Relaxed structures from a DFT study of these cases:
- Ge in place of one Ni atom in the top plane of the ferromagnetic Ni(100) surface
- Ge in place of one Ni atom 1.7 Å below the ferromagnetic Ni(100) surface
- Ge in place of one Ni atom 3.4 Å below the ferromagnetic Ni(100) surface
- Ge in place of one Ni atom 5.2 Å below the ferromagnetic Ni(100) surface

They can include metastable forms, forms that only their symmetry keeps from distorting, and reference structures, such as a clean host or a free molecule. Many lattices were held, and may come from another functional. Learned potentials proposed many of the starting structures, and made any amorphous part.

A slab (1 Ge and 62 Ni atoms, net moment 36.4 μB), relaxed in rev-vdW-DF2 with the first 18 atoms held:
63
Lattice="7.4071 0 0 0 7.4071 0 0 0 24" pbc="T T F"
Ni 0 0 5.5
Ni 2.469 0 5.5
Ni 4.938 0 5.5
Ni 0 2.469 5.5
Ni 2.469 2.469 5.5
Ni 4.938 2.469 5.5
Ni 0 4.938 5.5
Ni 2.469 4.938 5.5
Ni 4.938 4.938 5.5
Ni 1.234 1.234 7.246
Ni 3.704 1.234 7.246
Ni 6.173 1.234 7.246
Ni 1.234 3.704 7.246
Ni 3.704 3.704 7.246
Ni 6.173 3.704 7.246
Ni 1.234 6.173 7.246
Ni 3.704 6.173 7.246
Ni 6.173 6.173 7.246
Ni 0 0 8.999
Ni 2.469 0 8.999
Ni 4.938 0 9
Ni 0.001 2.469 8.999
Ni 2.468 2.469 8.999
Ni 4.938 2.469 8.999
Ni 0.001 4.938 8.999
Ni 2.468 4.938 8.999
Ni 4.938 4.938 8.999
Ni 1.235 1.233 10.748
Ni 3.704 1.235 10.749
Ni 6.173 1.235 10.749
Ni 1.234 3.703 10.75
Ni 3.705 3.704 10.747
Ni 6.171 3.703 10.747
Ni 1.235 6.174 10.748
Ni 3.704 6.173 10.749
Ni 6.173 6.172 10.749
Ni 0.001 0 12.498
Ni 2.468 0 12.498
Ni 4.938 0 12.496
Ni 0.002 2.471 12.492
Ni 2.467 2.471 12.492
Ni 4.938 2.47 12.498
Ni 0.002 4.936 12.492
Ni 2.467 4.936 12.492
Ni 4.938 4.937 12.498
Ni 3.703 1.235 14.247
Ni 6.173 1.235 14.248
Ni 1.235 3.704 14.246
Ni 3.703 6.172 14.247
Ni 6.173 6.172 14.248
Ni 1.235 1.229 14.254
Ni 3.71 3.704 14.254
Ni 6.167 3.703 14.254
Ni 1.235 6.178 14.254
Ni 0.009 2.478 15.941
Ni 2.461 2.478 15.941
Ni 0.009 4.929 15.941
Ni 2.461 4.929 15.941
Ni 2.479 0 15.963
Ni 7.397 0 15.963
Ni 4.939 2.459 15.963
Ni 4.939 4.948 15.963
Ge 4.938 0 16.106

A slab (1 Ge and 62 Ni atoms, net moment 36 μB), relaxed in rev-vdW-DF2 with the first 18 atoms held:
63
Lattice="7.4071 0 0 0 7.4071 0 0 0 24" pbc="T T F"
Ni 0 0 5.5
Ni 2.469 0 5.5
Ni 4.938 0 5.5
Ni 0 2.469 5.5
Ni 2.469 2.469 5.5
Ni 4.938 2.469 5.5
Ni 0 4.938 5.5
Ni 2.469 4.938 5.5
Ni 4.938 4.938 5.5
Ni 1.234 1.234 7.246
Ni 3.704 1.234 7.246
Ni 6.173 1.234 7.246
Ni 1.234 3.704 7.246
Ni 3.704 3.704 7.246
Ni 6.173 3.704 7.246
Ni 1.234 6.173 7.246
Ni 3.704 6.173 7.246
Ni 6.173 6.173 7.246
Ni 0.001 0.001 9.003
Ni 2.469 -0.001 9.001
Ni 4.938 0.001 9.003
Ni -0.001 2.469 9.001
Ni 2.469 2.469 9
Ni 4.939 2.469 9.001
Ni 0.001 4.938 9.003
Ni 2.469 4.939 9.001
Ni 4.938 4.938 9.003
Ni 1.237 1.237 10.754
Ni 3.701 1.237 10.754
Ni 6.172 1.236 10.756
Ni 1.237 3.701 10.754
Ni 3.701 3.701 10.754
Ni 6.172 3.702 10.756
Ni 1.236 6.172 10.756
Ni 3.702 6.172 10.756
Ni 6.172 6.172 10.752
Ni 0.007 0.007 12.508
Ni 2.469 0 12.51
Ni 4.931 0.007 12.507
Ni 0 2.469 12.51
Ni 2.469 2.469 12.513
Ni 4.938 2.469 12.51
Ni 0.007 4.931 12.508
Ni 2.469 4.938 12.51
Ni 4.931 4.931 12.508
Ni 1.237 1.238 14.282
Ni 3.7 1.238 14.282
Ni 6.172 1.247 14.282
Ni 1.237 3.701 14.282
Ni 3.701 3.701 14.282
Ni 6.173 3.691 14.283
Ni 1.247 6.172 14.282
Ni 3.691 6.173 14.283
Ge 6.172 6.172 14.285
Ni 0.009 0.009 15.997
Ni 2.468 0.001 15.98
Ni 4.928 0.01 15.998
Ni 0 2.469 15.98
Ni 2.469 2.469 15.974
Ni 4.937 2.47 15.98
Ni 0.01 4.928 15.998
Ni 2.469 4.937 15.98
Ni 4.929 4.929 15.998

A slab (1 Ge and 62 Ni atoms, net moment 36.1 μB), relaxed in rev-vdW-DF2 with the first 18 atoms held:
63
Lattice="7.4071 0 0 0 7.4071 0 0 0 24" pbc="T T F"
Ni 0 0 5.5
Ni 2.469 0 5.5
Ni 4.938 0 5.5
Ni 0 2.469 5.5
Ni 2.469 2.469 5.5
Ni 4.938 2.469 5.5
Ni 0 4.938 5.5
Ni 2.469 4.938 5.5
Ni 4.938 4.938 5.5
Ni 1.234 1.234 7.246
Ni 3.704 1.234 7.246
Ni 6.173 1.234 7.246
Ni 1.234 3.704 7.246
Ni 3.704 3.704 7.246
Ni 6.173 3.704 7.246
Ni 1.234 6.173 7.246
Ni 3.704 6.173 7.246
Ni 6.173 6.173 7.246
Ni 0 0 8.997
Ni 2.472 0 9.002
Ni 4.935 0 9.002
Ni 0 2.472 9.002
Ni 2.472 2.472 8.999
Ni 4.935 2.472 8.999
Ni 0 4.935 9.002
Ni 2.472 4.936 8.999
Ni 4.935 4.935 8.999
Ni 1.243 1.243 10.748
Ni 6.165 1.243 10.748
Ni 1.243 6.165 10.748
Ni 6.164 6.165 10.748
Ni 3.704 1.235 10.758
Ni 1.235 3.704 10.758
Ni 3.704 3.704 10.758
Ni 6.172 3.704 10.758
Ni 3.704 6.172 10.758
Ge 0 0 12.513
Ni 2.478 0 12.52
Ni 4.929 0 12.52
Ni 0 2.478 12.52
Ni 2.473 2.473 12.521
Ni 4.934 2.473 12.521
Ni 0 4.929 12.52
Ni 2.473 4.934 12.521
Ni 4.934 4.934 12.521
Ni 1.24 1.24 14.304
Ni 3.704 1.235 14.292
Ni 6.167 1.24 14.304
Ni 1.235 3.704 14.292
Ni 3.703 3.704 14.291
Ni 6.172 3.704 14.292
Ni 1.24 6.167 14.304
Ni 3.704 6.173 14.292
Ni 6.167 6.167 14.304
Ni 0 0 15.996
Ni 2.475 0 15.989
Ni 4.931 0 15.99
Ni 0 2.476 15.989
Ni 2.474 2.474 15.993
Ni 4.933 2.475 15.993
Ni 0 4.932 15.99
Ni 2.474 4.933 15.993
Ni 4.933 4.933 15.993

A slab (1 Ge and 62 Ni atoms, net moment 36 μB), relaxed in rev-vdW-DF2 with the first 18 atoms held:
63
Lattice="7.4071 0 0 0 7.4071 0 0 0 24" pbc="T T F"
Ni 0 0 5.5
Ni 2.469 0 5.5
Ni 4.938 0 5.5
Ni 0 2.469 5.5
Ni 2.469 2.469 5.5
Ni 4.938 2.469 5.5
Ni 0 4.938 5.5
Ni 2.469 4.938 5.5
Ni 4.938 4.938 5.5
Ni 1.234 1.234 7.246
Ni 3.704 1.234 7.246
Ni 6.173 1.234 7.246
Ni 1.234 3.704 7.246
Ni 3.704 3.704 7.246
Ni 6.173 3.704 7.246
Ni 1.234 6.173 7.246
Ni 3.704 6.173 7.246
Ni 6.173 6.173 7.246
Ni 2.477 0.008 8.995
Ni 4.938 -0.001 9.004
Ni 7.399 0.008 8.995
Ni 0.001 2.469 9.004
Ni 2.468 2.469 9.004
Ni 4.938 2.469 9.003
Ni 2.477 4.93 8.995
Ni 4.938 4.939 9.004
Ni 7.399 4.93 8.995
Ni 1.235 1.242 10.764
Ni 3.708 1.239 10.763
Ni 6.168 1.239 10.763
Ni 1.235 3.696 10.764
Ni 3.708 3.699 10.763
Ni 6.168 3.699 10.763
Ge 1.235 6.172 10.766
Ni 3.711 6.172 10.764
Ni 6.165 6.172 10.764
Ni 2.478 0.009 12.534
Ni 4.938 0.001 12.522
Ni 7.398 0.009 12.533
Ni -0.001 2.469 12.522
Ni 2.47 2.469 12.522
Ni 4.938 2.469 12.523
Ni 2.478 4.929 12.534
Ni 4.938 4.937 12.523
Ni 7.398 4.929 12.534
Ni 1.235 1.238 14.284
Ni 3.706 1.237 14.289
Ni 6.17 1.237 14.289
Ni 1.235 3.7 14.284
Ni 3.706 3.701 14.29
Ni 6.17 3.701 14.289
Ni 1.235 6.172 14.288
Ni 3.707 6.172 14.284
Ni 6.169 6.172 14.284
Ni 2.47 0.001 15.973
Ni 7.406 0.001 15.972
Ni 0.001 2.469 15.979
Ni 2.467 2.469 15.979
Ni 4.938 2.469 15.979
Ni 2.47 4.937 15.973
Ni 4.938 4.94 15.979
Ni 7.406 4.938 15.973
Ni 4.938 7.406 15.979
